Relaxed surfaces of RbFeSe2 (C2/c)

Miller indices refer to the conventional cell with roughly a = 7.4 Å, b = 11.9 Å, c = 5.7 Å, beta = 112.6°. A slab's termination, or an adsorbate's site, needn't be the most stable one. Unless it was free, the lattice is the bulk crystal's, which may come from another functional.

A (010) slab (6 Fe, 6 Rb and 12 Se atoms), relaxed in r2SCAN+rVV10:
24
Lattice="5.6877 0 0 2.8676 6.8057 0 0 0 31.2604" pbc="T T F"
Rb 1.422 0 8.037
Se 4.285 2.067 8.279
Se 7.114 4.739 8.279
Fe 2.856 3.403 9.588
Fe 5.7 3.403 9.616
Se 1.446 2.076 10.945
Se 4.266 4.73 10.945
Rb 4.266 0 11.326
Rb 2.856 3.403 13.933
Se 5.667 1.335 14.304
Se 5.733 5.47 14.304
Fe 1.422 0 15.601
Fe 4.266 0 15.659
Se 2.823 1.336 16.956
Se 2.889 5.47 16.956
Rb 5.7 3.403 17.328
Rb 1.422 0 19.933
Se 4.29 2.074 20.316
Se 7.11 4.732 20.316
Fe 2.856 3.403 21.643
Fe 5.7 3.403 21.671
Se 1.441 2.068 22.98
Se 4.27 4.738 22.98
Rb 4.266 0 23.228

A (110) slab (6 Fe, 6 Rb and 12 Se atoms), relaxed in r2SCAN+rVV10:
24
Lattice="5.6877 0 0 1.4338 6.8899 0 0 0 31.9845" pbc="T T F"
Rb 5.627 3.078 8.139
Se 1.395 6.32 8.204
Se 2.792 1.767 9.543
Fe 2.832 6.805 10.003
Fe 5.68 6.859 10.027
Se 4.281 5.044 10.606
Se 5.686 0.471 11.832
Rb 1.421 3.715 12.221
Rb 4.255 6.676 13.842
Se 4.234 3.024 14.18
Se 1.386 5.341 15.483
Fe 5.676 3.502 15.979
Fe 2.832 3.556 16.005
Se 1.435 1.716 16.502
Se 4.274 4.033 17.804
Rb 4.253 0.382 18.143
Rb 1.399 3.343 19.763
Se 2.822 6.586 20.153
Se 4.227 2.013 21.378
Fe 2.827 0.199 21.958
Fe 5.676 0.252 21.982
Se 5.716 5.29 22.442
Se 1.425 0.737 23.781
Rb 2.88 3.978 23.844

A (130) slab (8 Fe, 8 Rb and 16 Se atoms), relaxed in r2SCAN+rVV10:
32
Lattice="5.6877 0 0 -1.3863 11.8366 0 0 0 29.8739" pbc="T T F"
Se 5.602 0.413 8.053
Se 1.395 10.006 9.409
Rb -0.076 3.538 9.561
Fe -0.039 11.827 9.834
Fe 4.193 0.006 9.863
Rb 4.24 8.269 10.078
Se 2.752 1.834 10.312
Se 1.425 6.35 11.22
Se 4.244 11.386 11.708
Se 4.31 4.089 12.724
Rb 1.405 9.772 12.998
Fe 0.024 5.948 13.103
Fe 2.866 5.916 13.059
Rb 1.429 2.127 13.535
Se 4.264 7.755 13.563
Se 1.462 5.514 14.906
Se 4.225 0.549 14.97
Rb 4.259 3.937 16.34
Se 0.038 10.146 16.313
Fe 2.822 0.148 16.818
Fe 5.664 0.116 16.773
Rb 2.897 8.128 16.878
Se 1.378 1.975 17.151
Se 0.057 6.515 18.167
Se 2.877 11.551 18.656
Se 2.935 4.231 19.564
Rb 0.061 9.632 19.798
Fe 1.494 6.059 20.013
Fe 4.341 6.075 20.042
Rb 0.076 2.527 20.315
Se 2.906 7.896 20.467
Se 0.085 5.652 21.823
